Relaxed surfaces of NbHfO3N (P21)

Miller indices refer to the conventional cell with roughly a = 5.0 Å, b = 5.1 Å, c = 5.2 Å, beta = 99.7°. A slab's termination, or an adsorbate's site, needn't be the most stable one. Unless it was free, the lattice is the bulk crystal's, which may come from another functional.

A (100) slab (6 Hf, 6 N, 6 Nb and 18 O atoms), relaxed in r2SCAN:
36
Lattice="5.0889 0 0 0 5.2939 0 0 0 29.3885" pbc="T T F"
O 1.354 0.746 7.591
O 0.934 3.416 7.577
Hf 2.208 2.291 8.67
Nb 0.409 4.89 8.679
O 3.845 3.468 9.337
N 3.862 0.745 9.366
N 1.387 3.756 10.041
O 1.298 1.053 10.076
Nb 2.871 4.941 10.732
Hf 4.844 2.272 10.798
O 3.398 1.322 11.848
O 4.098 3.998 11.867
O 1.548 5.008 12.517
O 0.831 2.374 12.551
Hf 2.326 1.438 13.601
Nb 0.302 4.081 13.645
O 3.841 2.667 14.406
N 3.901 5.224 14.434
O 1.296 0.225 14.983
N 1.356 2.962 14.954
Nb 2.846 4.105 15.744
Hf 4.87 1.454 15.788
O 3.376 0.518 16.837
O 4.092 3.178 16.871
O 0.854 1.569 17.54
O 1.553 4.188 17.522
Hf 2.3 0.619 18.59
Nb 0.326 3.245 18.656
O 3.842 1.838 19.312
N 3.932 4.43 19.347
N 1.318 2.147 20.023
O 1.3 4.718 20.052
Hf 4.752 0.6 20.719
Nb 2.953 3.296 20.71
O 3.898 2.145 21.798
O 3.478 4.769 21.811

A (111) slab (8 Hf, 8 N, 8 Nb and 24 O atoms), relaxed in r2SCAN with the first 20 atoms held:
48
Lattice="7.1731 0 0 -3.0193 6.6937 0 0 0 25.6171" pbc="T T F"
O 3.475 4.862 10.691
O -0.301 3.878 10.974
Hf 1.53 4.869 11.307
Hf -1.805 5.311 11.336
Nb 3.35 1.292 11.604
Nb 0.082 1.767 11.573
N 1.874 2.648 11.909
O 5.141 1.88 12.039
N 0.054 6.164 12.444
O 0.066 0.077 12.516
O 4.904 4.399 13.101
O 2.152 4.982 13.319
O -0.088 2.621 13.492
O 3.309 1.638 13.775
Hf 5.14 2.628 14.108
Hf 1.806 3.071 14.137
Nb 3.941 5.746 14.404
Nb 0.672 6.221 14.374
N 5.484 0.408 14.709
O -1.441 6.333 14.84
O 0.459 2.227 7.435
O 4.789 2.86 7.717
O 2.806 0.419 7.819
O 3.251 6.089 8.051
Hf 0.881 0.45 8.473
Hf 4.553 0.902 8.529
Nb -0.263 3.366 8.755
Nb 3.723 4.129 8.799
O 1.503 4.103 9.12
N -1.714 4.924 9.07
N -0.576 1.69 9.657
O 3.626 2.333 9.785
O 1.29 6.638 10.277
O 1.515 0.536 10.477
N 3.687 3.926 15.21
O 0.65 4.534 15.265
O 1.443 2.116 15.866
O 5.808 2.727 16.044
O 3.557 0.26 16.433
O 3.845 6.096 16.598
Hf 1.547 0.292 16.922
Hf 5.464 0.948 16.908
Nb 0.472 3.416 17.216
Nb 4.256 3.922 17.168
N -1.223 4.786 17.607
O 2.158 4.098 17.718
N 0.203 1.694 17.977
O 4.316 2.275 18.037

A (11-1) slab (16 Hf, 16 N, 16 Nb and 48 O atoms), relaxed in r2SCAN with the first 40 atoms held:
96
Lattice="7.1731 0 0 1.2291 12.0453 0 0 0 27.4509" pbc="T T F"
Hf 3.577 5.002 11.537
Hf 7.779 11.025 11.537
O 5.471 5.768 11.718
O 2.499 11.79 11.718
Nb 1.1 1.843 11.808
Nb 5.301 7.866 11.808
O 3.214 1.369 11.874
Hf 7.416 5.192 11.938
O 7.415 7.391 11.874
Hf 4.444 11.215 11.938
Nb 5.005 1.989 12.26
Nb 2.033 8.012 12.26
O 6.794 3.279 12.571
O 3.822 9.302 12.571
O 2.074 5.866 12.737
O 6.275 11.888 12.737
O 4.042 3.696 13.034
O 1.07 9.719 13.034
O 1.116 1.587 13.725
O 5.317 7.61 13.725
N 7.072 5.449 14.224
N 4.1 11.471 14.224
N 5.282 1.877 14.263
N 2.31 7.9 14.263
Hf 7.14 3.221 14.65
Hf 4.168 9.244 14.65
O 1.861 3.986 14.831
O 6.062 10.009 14.831
Nb 4.663 0.061 14.92
Nb 1.691 6.084 14.92
O 3.805 5.61 14.987
O 8.006 11.632 14.987
Hf 3.806 3.41 15.051
Hf 8.007 9.433 15.051
Nb 1.395 0.208 15.373
Nb 5.596 6.231 15.373
O 3.184 1.498 15.684
O 7.385 7.521 15.684
O 5.637 4.084 15.85
O 2.665 10.107 15.85
O 1.015 5.003 7.603
O 4.84 0.796 8.011
N 7.158 9.004 8.025
N 2.298 11.537 8.024
N 3.106 2.957 8.121
N 5.258 5.624 8.055
O 2.023 7.583 8.289
Hf 7.241 6.627 8.372
Hf 2.846 0.723 8.469
O 3.979 9.154 8.527
O 6.59 2.986 8.55
Nb 4.793 3.843 8.685
Nb 1.771 9.698 8.655
Hf 6.667 0.853 8.842
Hf 3.847 6.998 8.944
Nb 1.509 3.797 9.002
Nb 5.76 9.659 9.218
O 1.404 1.683 9.545
O 3.138 5.112 9.479
O 7.381 11.006 9.502
O 5.741 7.652 9.687
O 4.662 11.449 9.848
O 7.672 5.562 9.95
O 4.756 3.426 10.591
O 1.821 9.408 10.554
N 6.444 1.184 11.03
N 1.686 3.642 11.131
N 3.51 7.237 11.063
N 5.94 9.673 11.21
O 0.383 1.87 16.133
O 4.49 7.917 16.16
O 1.712 5.845 16.809
O 5.877 11.814 16.825
N 7.646 9.717 17.225
N 1.697 0.13 17.333
N 3.46 3.594 17.319
N 5.914 6.193 17.364
Hf 3.533 1.476 17.87
O 7.419 3.786 17.921
Hf 7.692 7.388 17.917
Nb 2.149 10.349 17.942
Hf 0.268 1.62 18.132
O 5.46 2.103 18.095
Hf 4.399 7.6 18.139
O 4.298 9.861 18.053
Nb 5.269 4.33 18.159
Nb 1.978 4.488 18.377
O 2.385 8.351 18.399
Nb 6.043 10.514 18.354
O 3.695 5.752 18.678
O 6.152 8.44 18.947
O 1.982 2.362 19.02
O 8.258 11.531 18.996
O 1.107 5.977 19.222
O 5.435 11.972 19.278
O 5.471 4.162 19.854

A (001) slab (4 Hf, 4 N, 4 Nb and 12 O atoms), relaxed in r2SCAN with the first 10 atoms held:
24
Lattice="5.0554 0 0 0 5.0889 0 0 0 25.0775" pbc="T T F"
O 3.532 3.384 10.615
Hf 0.185 2.34 11.005
Hf 2.355 4.885 11.369
O 4.064 0.839 11.759
O 0.81 3.838 12.35
N 1.28 1.348 12.727
O 3.171 4.076 13.246
Nb 4.868 0.28 13.624
Nb 1.889 2.824 13.977
O 3.586 1.532 14.355
N 1.761 1.394 7.568
O 3.913 3.972 7.871
Nb 0.58 0.283 8.468
Nb 2.802 2.741 8.682
O 4.301 1.459 9.177
N 1.298 3.832 9.481
O 1.639 1.235 10.081
N 0.488 3.923 14.83
O 0.874 1.32 15.404
O 2.819 3.492 15.786
Hf 4.354 2.358 16.325
Hf 1.617 4.823 16.543
O 3.207 0.938 17.123
O 0.411 3.57 17.494

A (101) slab (8 Hf, 8 N, 8 Nb and 24 O atoms), relaxed in r2SCAN:
48
Lattice="5.0889 0 0 0 7.8779 0 0 0 27.3113" pbc="T T F"
O 4.456 1.256 6.889
O 1.371 4.009 7.27
O 3.614 5.947 7.618
Nb 0.347 2.584 7.876
Hf 4.919 7.402 7.889
N 1.52 1.023 8.221
Hf 2.496 4.899 8.84
N 3.88 3.096 9.025
O 1.003 6.269 9.124
O 4.069 0.094 9.591
Nb 2.707 1.532 9.6
O 1.314 3.166 9.743
O 3.704 5.329 10.652
O 1.452 0.514 10.914
Hf 4.822 3.606 11.085
Nb 0.214 6.867 11.165
O 3.369 2.166 11.436
N 1.146 5.267 11.593
N 3.812 7.256 12.457
O 0.764 2.595 12.581
Hf 2.225 1.208 12.838
Nb 2.697 5.62 12.81
O 3.945 4.194 13.04
O 1.225 7.273 13.123
O 3.77 1.545 14.188
O 1.401 4.624 14.271
Nb 0.153 3.198 14.501
Hf 4.769 7.61 14.474
O 3.309 6.223 14.73
N 1.267 1.561 14.854
N 3.691 3.551 15.718
O 0.824 6.652 15.875
Nb 2.759 1.95 16.147
Hf 2.277 5.212 16.226
O 3.996 0.426 16.397
O 1.16 3.489 16.66
O 3.859 5.652 17.568
O 1.525 0.846 17.72
Nb 0.162 7.286 17.711
O 3.547 2.549 18.187
N 1.335 5.722 18.287
Hf 5.04 3.919 18.471
N 4.064 7.795 19.091
Hf 2.374 1.416 19.422
Nb 2.892 6.234 19.435
O 1.069 2.87 19.693
O 3.916 4.808 20.042
O 1.912 7.561 20.423

A (110) slab (6 Hf, 6 N, 6 Nb and 18 O atoms), relaxed in r2SCAN with the first 12 atoms held:
36
Lattice="5.2939 0 0 -0.8007 7.1283 0 0 0 24.3207" pbc="T T F"
N -0.073 2.286 11.113
O 2.667 2.314 11.063
O 1.568 6.639 11.19
Nb 4.102 3.964 11.298
Nb 4.083 0.673 11.576
O 4.207 6.103 11.632
O 0.523 4.328 12.467
Hf 1.454 2.526 12.774
O 3.178 3.876 12.995
Hf 0.638 6.298 12.985
O 0.224 0.875 13.23
N 2.965 0.826 13.257
O 2.43 6.656 7.341
O 2.459 3.315 7.529
N -0.332 5.912 7.601
Nb 4.784 0.42 7.87
O -0.253 2.517 7.871
Nb 4.031 4.202 8.067
O 1.241 0.83 8.98
Hf 1.394 6.206 9.133
Hf 1.472 2.811 9.366
O 3.942 0.354 9.533
O 0.266 4.454 9.604
N 2.97 4.49 9.679
O 1.818 5.742 14.615
O 1.657 2.848 14.769
N 4.396 5.919 14.786
Nb 4.014 0.416 14.943
O 4.271 2.477 15.208
Nb 3.199 4.231 15.357
Hf 0.587 6.023 16.281
O 2.937 0.329 16.432
Hf 0.622 2.714 16.409
O 0.37 0.702 16.591
N 2.038 4.319 16.806
O 4.731 4.347 16.793
